Relaxed surfaces of Ba2AgO3 (Immm)

Miller indices refer to the conventional cell with roughly a = 3.7 Å, b = 4.2 Å, c = 13.5 Å. A slab's termination, or an adsorbate's site, needn't be the most stable one. Unless it was free, the lattice is the bulk crystal's, which may come from another functional.

A (110) slab (10 Ag, 20 Ba and 30 O atoms), relaxed in r2SCAN+rVV10:
60
Lattice="7.3113 0 0 -2.9088 10.458 0 0 0 29.8396" pbc="T T F"
O 3.869 9.137 8.288
Ba 5.327 0.393 9.274
Ag 0.99 2.431 9.326
Ag 3.196 7.564 9.328
Ba -1.216 9.359 9.267
O 2.905 1.618 9.39
O 6.38 3.253 9.403
Ba 3.952 4.023 9.36
Ba 0.103 5.694 9.369
O 1.276 8.34 9.444
O 5.102 6.724 9.454
O 2.53 6.027 10.472
O 0.295 0.682 10.794
O 3.894 3.675 12.037
O -0.094 5.386 12.042
O 5.092 0.083 12.101
Ba 2.635 1.141 12.071
Ba 6.322 2.664 12.091
Ag 1.885 4.495 12.05
Ba 4.768 6.337 12.128
Ba 1.151 7.876 12.117
O -1.301 8.934 12.113
Ag 4.095 9.736 12.108
O 3.485 8.34 13.443
O 1.258 2.933 13.592
O 2.556 0.689 14.924
Ag 0.631 1.499 14.92
O 6.018 2.31 14.916
Ba 3.586 3.358 14.889
Ba -0.074 4.906 14.889
O 4.81 5.886 14.921
Ag 2.832 6.728 14.92
O 0.855 7.571 14.919
Ba -1.572 8.551 14.951
Ba 2.079 10.098 14.951
O 0.004 0.066 16.248
O 2.18 5.117 16.396
Ba 2.252 0.334 17.748
O 3.482 2.916 17.738
Ag 1.569 3.72 17.732
O -0.346 4.523 17.727
Ba 4.514 5.581 17.722
Ba 0.897 7.12 17.712
Ba 5.939 1.858 17.769
O -1.552 8.071 17.797
Ag 3.779 8.962 17.79
O 1.771 9.782 17.803
O 0.967 2.317 19.046
O 3.135 7.43 19.368
O 5.669 1.38 20.45
O 4.388 5.117 20.395
O 0.563 6.733 20.386
O -0.715 10.204 20.436
Ag 0.273 0.568 20.514
Ag 2.469 5.893 20.512
Ba -1.75 7.763 20.47
Ba 1.712 9.434 20.479
Ba 3.246 2.605 20.565
Ba -0.43 4.098 20.572
O 1.796 4.32 21.552

A (110) slab (5 Ag, 10 Ba and 15 O atoms), relaxed in r2SCAN+rVV10 with the first 12 atoms held:
30
Lattice="5.6735 0 0 -2.8367 6.7386 0 0 0 28.4356" pbc="T T F"
O 4.86 0 12.112
Ag 0.807 0 13.516
Ba 3.643 1.986 13.516
O 0.807 2.127 13.516
O 3.643 4.612 13.516
Ba 0.807 4.752 13.516
O 2.427 0 14.92
Ag 4.047 0 16.324
Ba 1.21 1.986 16.324
O 4.047 2.127 16.324
O 1.21 4.612 16.324
Ba -1.627 4.752 16.324
Ag 5.526 0 7.916
O -0.169 2.108 7.992
Ba 2.873 2.07 7.997
O 2.668 4.63 7.992
Ba 0.036 4.668 7.997
O 1.793 0 9.227
O 3.276 2.177 10.648
O 0.44 4.562 10.648
Ag 3.317 0 10.668
Ba 0.442 1.945 10.722
Ba 3.279 4.793 10.722
O 0.001 0 17.774
Ag 1.638 0 19.033
O 1.617 2.055 18.955
O -1.22 4.683 18.955
Ba 4.385 2.017 19.166
Ba 1.548 4.722 19.166
O 3.311 0 20.095

A (001) slab (2 Ag, 4 Ba and 6 O atoms), relaxed in r2SCAN+rVV10:
12
Lattice="3.7156 0 0 0 4.2874 0 0 0 26.7924" pbc="T T F"
O 0 0 7.93
Ba 1.858 2.144 8.027
Ag 0 0 10.03
O 0 2.144 9.983
Ba 1.858 2.144 12.013
O 0 0 12.167
O 1.858 2.144 14.626
Ba 0 0 14.78
O 1.858 0 16.81
Ag 1.858 2.144 16.762
Ba 0 0 18.766
O 1.858 2.144 18.862

A (112) slab (10 Ag, 20 Ba and 30 O atoms), relaxed in r2SCAN+rVV10:
60
Lattice="7.3113 0 0 0.6259 11.3297 0 0 0 28.7595" pbc="T T F"
O 2.574 0.582 7.981
Ag 1.47 10.977 8.239
Ba 2.042 2.942 8.569
Ba 2.276 7.908 8.737
O 2.489 5.536 9.033
O 7.303 9.893 9.181
O 7.044 3.9 9.365
Ba 5.026 11.042 9.481
Ba 4.86 5.304 9.733
O 4.561 8.27 9.791
O 4.458 2.628 9.896
Ag 6.608 8.195 10.429
Ag 6.393 2.419 10.508
O 1.003 2.26 11.239
Ba 1.091 5.194 11.22
O 1.306 8.004 11.22
Ba 1.312 10.796 11.368
O 5.766 0.914 11.759
O 6.059 6.58 11.803
Ba 3.427 2.202 12.287
O 3.517 5.098 12.314
Ba 3.745 7.884 12.292
O 3.768 10.747 12.312
Ag 5.454 4.987 13.094
Ag 5.714 10.624 13.074
Ba 7.414 7.694 13.815
Ba 7.077 2.055 13.869
O 7.403 4.862 13.889
O 7.675 10.493 13.873
O 4.794 3.391 14.38
O 5.107 9.056 14.38
O 2.186 1.919 14.87
Ba 2.512 4.726 14.89
O 2.54 7.618 14.887
Ba 2.8 10.417 14.944
Ag 4.135 1.794 15.666
Ag 4.501 7.488 15.686
O 6.072 1.684 16.446
O 6.447 7.364 16.447
Ba 6.162 4.58 16.473
Ba 6.47 10.228 16.467
O 3.53 0.202 16.957
O 3.823 5.868 17
Ba 1.592 7.315 17.391
Ba 1.186 1.588 17.539
O 1.275 4.522 17.52
O 1.598 10.107 17.54
Ag 3.196 4.363 18.251
Ag 3.607 9.917 18.33
O 5.131 4.153 18.863
Ba 4.728 1.478 19.026
O 5.653 9.841 18.968
Ba 5.189 7.069 19.279
O 2.545 2.882 19.394
O 2.911 8.218 19.578
O 7.1 1.246 19.726
Ba 0.627 10.203 20.022
Ba 0.236 3.84 20.19
Ag 1.434 7.134 20.521
O 7.015 6.2 20.778
